Relaxed structures from a DFT study of the etch step *OH + *OH → *O + H2O(g) (H2O forming from OH and a neighbouring OH; once the site has reacted with 2 HCl) on bare α-Al2O3(0001)

They can include metastable forms and reference structures, such as a clean host or a free molecule. Learned potentials proposed many of the starting structures, and made any amorphous part.

A slab (Al56Cl2O83), relaxed in r2SCAN+rVV10 with the first 35 atoms held:
141
Lattice="12.5758 0 0 -6.2879 10.891 0 0 0 22.5" pbc="T T F"
Al 0 0 6
Al 8.09 1.56 6
Al 3.59 3.11 6
Al -0.9 4.67 6
Al 7.19 6.22 6
Al 2.7 7.78 6
Al -1.8 9.34 6
O 11 0.59 6.14
O 1.3 1.07 6.14
O 3.87 1.45 6.14
O 6.51 2.15 6.14
O 9.38 2.62 6.14
O -0.62 3.01 6.14
O 2.02 3.7 6.14
O 4.89 4.18 6.14
O 7.46 4.57 6.14
O -2.47 5.26 6.14
O 0.4 5.74 6.14
O 2.97 6.12 6.14
O 5.61 6.81 6.14
O -4.09 7.29 6.14
O -1.52 7.68 6.14
O 1.12 8.37 6.14
O 3.99 8.85 6.14
O 6.57 9.23 6.14
O -3.37 9.93 6.14
O -0.5 10.4 6.14
O 2.07 10.79 6.14
Al 5.39 1.04 7
Al 0.9 2.59 7
Al 8.98 4.15 7
Al 4.49 5.71 7
Al 0 7.26 7
Al -4.49 8.82 7
Al 3.59 10.37 7
Al 2.697 0.518 7.286
Al 10.78 2.073 7.289
Al 6.288 3.634 7.289
Al 1.795 5.19 7.288
Al -2.695 6.745 7.285
Al 5.389 8.298 7.286
Al 0.897 9.855 7.289
O 4.273 0.068 8.287
O 6.791 0.564 8.28
O 9.594 0.939 8.284
O -0.212 1.62 8.287
O 2.294 2.123 8.278
O 5.101 2.49 8.281
O 7.874 3.182 8.279
O 10.38 3.68 8.271
O 0.624 4.045 8.292
O 3.367 4.736 8.285
O 5.889 5.236 8.28
O 8.694 5.604 8.286
O -1.116 6.282 8.283
O 1.403 6.784 8.288
O 4.197 7.159 8.288
O 6.969 7.84 8.282
O -3.089 8.333 8.267
O -0.281 8.704 8.275
O 2.48 9.397 8.287
O 4.994 9.891 8.277
O -4.781 10.268 8.276
Al 3.588 3.116 9.12
Al -0.897 4.663 9.142
Al 8.081 1.563 9.178
Al 7.181 6.219 9.187
Al 2.687 7.779 9.194
Al -1.781 9.321 9.165
Al 6.288 10.882 9.171
Al 5.408 1.038 9.62
Al 0.892 2.608 9.632
Al 8.972 4.167 9.585
Al 4.49 5.736 9.595
Al 0.008 7.268 9.598
Al -4.506 8.79 9.568
Al 3.585 10.366 9.584
O 11.193 0.478 10.444
O 6.708 2.065 10.447
O -0.653 3.245 10.443
O 4.733 4.104 10.435
O -3.189 9.774 10.411
O -0.685 10.292 10.445
O 8.377 0.122 10.473
O 1.145 0.987 10.473
O 3.817 1.697 10.457
O 9.215 2.567 10.493
O 7.47 4.783 10.486
O -2.315 5.148 10.509
O 0.229 5.638 10.468
O 2.98 6.314 10.511
O 5.793 6.724 10.483
O 8.301 7.197 10.476
O -1.504 7.888 10.477
O 1.298 8.262 10.495
O 3.815 8.756 10.485
O 6.597 9.462 10.485
O 2.201 3.557 10.558
Al 2.732 0.41 11.264
Al 10.781 2.04 11.362
Al 6.309 3.621 11.496
Al -2.702 6.795 11.485
Al 5.399 8.329 11.488
Al 0.886 9.896 11.501
Al 3.707 3.203 11.634
Al 1.767 5.137 11.569
Al -0.883 4.748 11.674
Al 0.031 0.087 11.783
Al 8.044 1.555 11.776
Al 7.183 6.247 11.773
Al 2.692 7.782 11.771
Al -1.77 9.402 11.773
O 4.066 0.106 12.497
O 6.891 0.482 12.577
O 9.609 1.17 12.593
O -0.419 1.597 12.569
O 5.081 2.655 12.566
O 7.712 3.107 12.629
O 0.548 4.233 12.645
O 6.047 5.129 12.619
O 8.715 5.822 12.631
O -1.298 6.235 12.607
O 4.22 7.365 12.642
O 6.814 7.798 12.628
O -2.927 8.297 12.608
O -0.28 8.946 12.644
O 2.308 9.327 12.625
O 5.187 9.833 12.62
O -4.708 10.586 12.594
O 3.197 4.579 12.656
O 1.569 6.67 12.653
O -1.928 3.603 12.757
Al 9.014 4.169 12.791
Al 4.472 5.702 12.844
Al 0.003 7.292 12.831
Al -4.491 8.906 12.812
Al 3.6 10.402 12.809
Al 5.367 1.05 13.24
Al -0.307 3.011 13.533
Cl 5.272 1.008 15.359
Cl -0.262 2.932 15.619

A slab (Al56Cl2O83), relaxed in r2SCAN+rVV10 with the first 35 atoms held:
141
Lattice="12.5758 0 0 -6.2879 10.891 0 0 0 22.5" pbc="T T F"
Al 0.001 0 6
Al 8.085 1.556 6
Al 3.594 3.112 6
Al -0.897 4.668 6
Al 7.187 6.224 6
Al 2.696 7.78 6
Al -1.796 9.335 6
O 11.002 0.59 6.137
O 1.299 1.069 6.137
O 3.871 1.453 6.137
O 6.511 2.146 6.137
O 9.383 2.625 6.137
O -0.621 3.009 6.137
O 2.019 3.702 6.137
O 4.892 4.181 6.137
O 7.464 4.565 6.137
O -2.472 5.258 6.137
O 0.401 5.737 6.137
O 2.972 6.121 6.137
O 5.612 6.814 6.137
O -4.091 7.293 6.137
O -1.519 7.677 6.137
O 1.121 8.369 6.137
O 3.994 8.848 6.137
O 6.565 9.233 6.137
O -3.37 9.925 6.137
O -0.498 10.404 6.137
O 2.074 10.789 6.137
Al 5.391 1.038 7.002
Al 0.899 2.594 7.002
Al 8.984 4.149 7.002
Al 4.492 5.705 7.002
Al 0.001 7.261 7.002
Al -4.491 8.817 7.002
Al 3.594 10.373 7.002
Al 2.69 0.517 7.284
Al 10.784 2.073 7.283
Al 6.29 3.629 7.278
Al 1.789 5.185 7.285
Al -2.692 6.74 7.279
Al 5.391 8.303 7.284
Al 0.9 9.857 7.283
O 4.271 0.074 8.289
O 6.787 0.564 8.284
O 9.596 0.937 8.274
O -0.214 1.613 8.28
O 2.302 2.104 8.274
O 5.097 2.492 8.285
O 7.867 3.177 8.276
O 10.381 3.676 8.272
O 0.608 4.045 8.269
O 3.389 4.734 8.285
O 5.889 5.225 8.295
O 8.701 5.607 8.266
O -1.111 6.286 8.282
O 1.406 6.785 8.287
O 4.203 7.155 8.287
O 6.968 7.842 8.278
O -3.087 8.336 8.282
O -0.289 8.706 8.274
O 2.476 9.397 8.283
O 4.995 9.894 8.284
O -4.78 10.258 8.276
Al 3.578 3.101 9.127
Al -1.795 9.338 9.143
Al 8.093 1.563 9.168
Al -0.889 4.661 9.184
Al 7.201 6.239 9.158
Al 2.696 7.784 9.176
Al -6.278 10.89 9.194
Al 5.373 1.025 9.631
Al 0.863 2.57 9.626
Al 9.025 4.146 9.569
Al 4.481 5.714 9.583
Al -0.01 7.245 9.584
Al -4.498 8.827 9.598
Al 3.609 10.382 9.584
O 8.362 0.121 10.442
O -0.655 3.228 10.443
O 2.18 3.62 10.399
O 7.502 4.804 10.415
O -0.685 10.261 10.441
O 11.169 0.482 10.477
O 1.129 0.948 10.465
O 6.659 2.052 10.466
O 9.166 2.54 10.486
O 4.71 4.038 10.518
O -2.3 5.152 10.472
O 0.21 5.643 10.473
O 2.976 6.316 10.5
O 5.774 6.691 10.491
O 8.289 7.196 10.477
O -1.501 7.871 10.505
O 1.267 8.256 10.492
O 3.792 8.749 10.474
O 6.569 9.431 10.488
O -3.198 9.822 10.465
O 3.899 1.687 10.551
Al 6.382 3.694 11.254
Al 0.922 9.887 11.362
Al 10.791 2.075 11.502
Al 1.738 5.178 11.495
Al -2.708 6.702 11.483
Al 5.381 8.324 11.485
Al 2.723 0.531 11.591
Al 3.38 3.111 11.645
Al -1.877 9.313 11.672
Al 0.017 0.054 11.782
Al 8.012 1.54 11.778
Al -0.89 4.624 11.783
Al 7.17 6.233 11.757
Al 2.685 7.78 11.766
O 6.027 5.028 12.55
O 6.907 0.407 12.562
O 9.557 1.147 12.623
O -0.369 1.579 12.589
O 2.448 2.023 12.632
O 7.563 3.08 12.588
O 10.507 3.559 12.626
O 0.638 4.185 12.571
O 3.215 4.585 12.617
O 8.67 5.761 12.614
O -1.301 6.183 12.625
O 1.544 6.686 12.631
O 4.205 7.36 12.629
O 6.766 7.73 12.646
O -2.95 8.198 12.604
O 2.275 9.319 12.596
O 5.154 9.804 12.617
O -4.766 10.459 12.649
O -2.144 10.806 12.644
Al 4.479 5.697 12.72
Al 8.921 4.098 12.807
Al -0.031 7.273 12.82
Al -4.513 8.804 12.837
O -0.352 8.975 12.753
Al 3.579 10.388 12.817
Al 0.887 2.593 13.296
Al -0.658 10.682 13.53
Cl 0.865 2.617 15.417
Cl -0.579 10.747 15.615
